Relaxed structures: In4Se3S

In In4Se3S, one S atom in 6 was replaced by Cl or As. All runs used one cell of 48 atoms, in which the atoms and the lattice relaxed.

In4Se3S (P63mc), relaxed in r2SCAN+D3(BJ):
{"group": "P6_3mc", "cell": {"a": 3.985, "c": 33.507}, "sites": [["In", "2a", 0, 0, 0.0822], ["In", "2a", 0, 0, 0.4989], ["In", "2b", "1/3", "2/3", 0.7455], ["In", "2b", "1/3", "2/3", 0.8286], ["S", "2b", "1/3", "2/3", 0.615], ["Se", "2a", 0, 0, 0.2073], ["Se", "2a", 0, 0, 0.3669], ["Se", "2b", "1/3", "2/3", 0.4606]]}

In4Se3S (P63mc), relaxed in rVV10:
{"group": "P6_3mc", "cell": {"a": 4.073, "c": 33.285}, "sites": [["In", "2a", 0, 0, 0.083], ["In", "2a", 0, 0, 0.4977], ["In", "2b", "1/3", "2/3", 0.7448], ["In", "2b", "1/3", "2/3", 0.8299], ["S", "2b", "1/3", "2/3", 0.6163], ["Se", "2a", 0, 0, 0.2057], ["Se", "2a", 0, 0, 0.3692], ["Se", "2b", "1/3", "2/3", 0.4585]]}

In4Se3S (P63mc), relaxed in r2SCAN+D4:
{"group": "P6_3mc", "cell": {"a": 3.991, "c": 33.72}, "sites": [["In", "2a", 0, 0, 0.082], ["In", "2a", 0, 0, 0.4992], ["In", "2b", "1/3", "2/3", 0.2457], ["In", "2b", "1/3", "2/3", 0.3284], ["S", "2b", "1/3", "2/3", 0.1146], ["Se", "2a", 0, 0, 0.2077], ["Se", "2a", 0, 0, 0.3664], ["Se", "2b", "1/3", "2/3", 0.9612]]}

Cl substituting for S in In4Se3S (P63mc), 1 in 6, relaxed in r2SCAN+D3(BJ):
{"group": "P31m", "cell": {"a": 6.924, "c": 33.461}, "sites": [["Cl", "1a", 0, 0, 0.114], ["In", "1a", 0, 0, 0.2464], ["In", "1a", 0, 0, 0.3296], ["In", "2b", "1/3", "2/3", 0.2459], ["In", "2b", "1/3", "2/3", 0.3291], ["In", "3c", 0, 0.3334, 0.8284], ["In", "3c", 0, 0.3334, 0.7451], ["In", "3c", 0, 0.6391, 0.081], ["In", "3c", 0, 0.6608, 0.998], ["In", "3c", 0, 0.6667, 0.4989], ["In", "3c", 0, "2/3", 0.5824], ["S", "2b", "1/3", "2/3", 0.1175], ["S", "3c", 0, 0.3333, 0.6149], ["Se", "1a", 0, 0, 0.9624], ["Se", "2b", "1/3", "2/3", 0.959], ["Se", "3c", 0, 0.3333, 0.4608], ["Se", "3c", 0, 0.6661, 0.3673], ["Se", "3c", 0, 0.6667, 0.7072], ["Se", "3c", 0, 0.6668, 0.8667], ["Se", "3c", 0, 0.6676, 0.2077]]}

Cl substituting for S in In4Se3S (P63mc), 1 in 6, relaxed in rVV10:
{"group": "P31m", "cell": {"a": 7.097, "c": 33.236}, "sites": [["Cl", "1a", 0, 0, 0.1144], ["In", "1a", 0, 0, 0.246], ["In", "1a", 0, 0, 0.3313], ["In", "2b", "1/3", "2/3", 0.2453], ["In", "2b", "1/3", "2/3", 0.3307], ["In", "3c", 0, 0.3334, 0.8293], ["In", "3c", 0, 0.3334, 0.744], ["In", "3c", 0, 0.6402, 0.0825], ["In", "3c", 0, 0.6648, 0.9962], ["In", "3c", 0, 0.6667, 0.5833], ["In", "3c", 0, 0.6667, 0.4978], ["S", "2b", "1/3", "2/3", 0.1195], ["S", "3c", 0, 0.3333, 0.6163], ["Se", "1a", 0, 0, 0.9587], ["Se", "2b", "1/3", "2/3", 0.9571], ["Se", "3c", 0, 0.3333, 0.4589], ["Se", "3c", 0, 0.6659, 0.3698], ["Se", "3c", 0, 0.6667, 0.7053], ["Se", "3c", 0, 0.6668, 0.8684], ["Se", "3c", 0, 0.668, 0.2064]]}

Cl substituting for S in In4Se3S (P63mc), 1 in 6, relaxed in r2SCAN+D4:
{"group": "P31m", "cell": {"a": 6.937, "c": 33.661}, "sites": [["Cl", "1a", 0, 0, 0.1135], ["In", "1a", 0, 0, 0.2465], ["In", "1a", 0, 0, 0.3293], ["In", "2b", "1/3", "2/3", 0.246], ["In", "2b", "1/3", "2/3", 0.3289], ["In", "3c", 0, 0.3334, 0.8281], ["In", "3c", 0, 0.3334, 0.7452], ["In", "3c", 0, 0.6388, 0.0809], ["In", "3c", 0, 0.6607, 0.9982], ["In", "3c", 0, 0.6667, 0.4992], ["In", "3c", 0, 0.6667, 0.5822], ["S", "2b", "1/3", "2/3", 0.1171], ["S", "3c", 0, 0.3333, 0.6145], ["Se", "1a", 0, 0, 0.963], ["Se", "2b", "1/3", "2/3", 0.9595], ["Se", "3c", 0, 0.3333, 0.4613], ["Se", "3c", 0, 0.6661, 0.3668], ["Se", "3c", 0, 0.6667, 0.7076], ["Se", "3c", 0, 0.6668, 0.8662], ["Se", "3c", 0, 0.6676, 0.2081]]}

As substituting for S in In4Se3S (P63mc), 1 in 6, spin-polarized, relaxed in r2SCAN+D3(BJ):
{"group": "P31m", "cell": {"a": 6.941, "c": 33.184}, "sites": [["As", "1a", 0, 0, 0.1196], ["In", "1a", 0, 0, 0.2445], ["In", "1a", 0, 0, 0.3283], ["In", "2b", "1/3", "2/3", 0.2442], ["In", "2b", "1/3", "2/3", 0.3282], ["In", "3c", 0, 0.3334, 0.7461], ["In", "3c", 0, 0.3334, 0.83], ["In", "3c", 0, 0.6638, 0.9983], ["In", "3c", 0, 0.6667, 0.4986], ["In", "3c", 0, 0.6667, 0.5827], ["In", "3c", 0, 0.6708, 0.0828], ["S", "2b", "1/3", "2/3", 0.1124], ["S", "3c", 0, 0.3333, 0.6154], ["Se", "1a", 0, 0, 0.9607], ["Se", "2b", "1/3", "2/3", 0.9592], ["Se", "3c", 0, 0.3333, 0.4604], ["Se", "3c", 0, 0.6664, 0.3666], ["Se", "3c", 0, 0.6667, 0.7079], ["Se", "3c", 0, 0.6668, 0.8682], ["Se", "3c", 0, 0.6672, 0.2062]]}

As substituting for S in In4Se3S (P63mc), 1 in 6, spin-polarized, relaxed in rVV10:
{"group": "P31m", "cell": {"a": 7.088, "c": 33.102}, "sites": [["As", "1a", 0, 0, 0.1217], ["In", "1a", 0, 0, 0.2449], ["In", "1a", 0, 0, 0.3304], ["In", "2b", "1/3", "2/3", 0.2441], ["In", "2b", "1/3", "2/3", 0.3299], ["In", "3c", 0, 0.3334, 0.745], ["In", "3c", 0, 0.3335, 0.8307], ["In", "3c", 0, 0.6636, 0.9969], ["In", "3c", 0, 0.6666, 0.4977], ["In", "3c", 0, 0.6666, 0.5835], ["In", "3c", 0, 0.672, 0.0831], ["S", "2b", "1/3", "2/3", 0.1131], ["S", "3c", 0, 0.3333, 0.6167], ["Se", "1a", 0, 0, 0.9583], ["Se", "2b", "1/3", "2/3", 0.9567], ["Se", "3c", 0, 0.3333, 0.4586], ["Se", "3c", 0, 0.6661, 0.3693], ["Se", "3c", 0, 0.6667, 0.706], ["Se", "3c", 0, 0.6668, 0.8697], ["Se", "3c", 0, 0.6677, 0.2054]]}

As substituting for S in In4Se3S (P63mc), 1 in 6, spin-polarized, relaxed in r2SCAN+D4:
{"group": "P31m", "cell": {"a": 6.953, "c": 33.366}, "sites": [["As", "1a", 0, 0, 0.1193], ["In", "1a", 0, 0, 0.2445], ["In", "1a", 0, 0, 0.328], ["In", "2b", "1/3", "2/3", 0.2442], ["In", "2b", "1/3", "2/3", 0.3278], ["In", "3c", 0, 0.3334, 0.7464], ["In", "3c", 0, 0.3334, 0.83], ["In", "3c", 0, 0.664, 0.9985], ["In", "3c", 0, 0.6667, 0.4988], ["In", "3c", 0, 0.6667, 0.5826], ["In", "3c", 0, 0.6709, 0.0827], ["S", "2b", "1/3", "2/3", 0.112], ["S", "3c", 0, 0.3333, 0.615], ["Se", "1a", 0, 0, 0.9611], ["Se", "2b", "1/3", "2/3", 0.9597], ["Se", "3c", 0, 0.3333, 0.4608], ["Se", "3c", 0, 0.6664, 0.366], ["Se", "3c", 0, 0.6667, 0.7084], ["Se", "3c", 0, 0.6668, 0.8679], ["Se", "3c", 0, 0.6672, 0.2065]]}
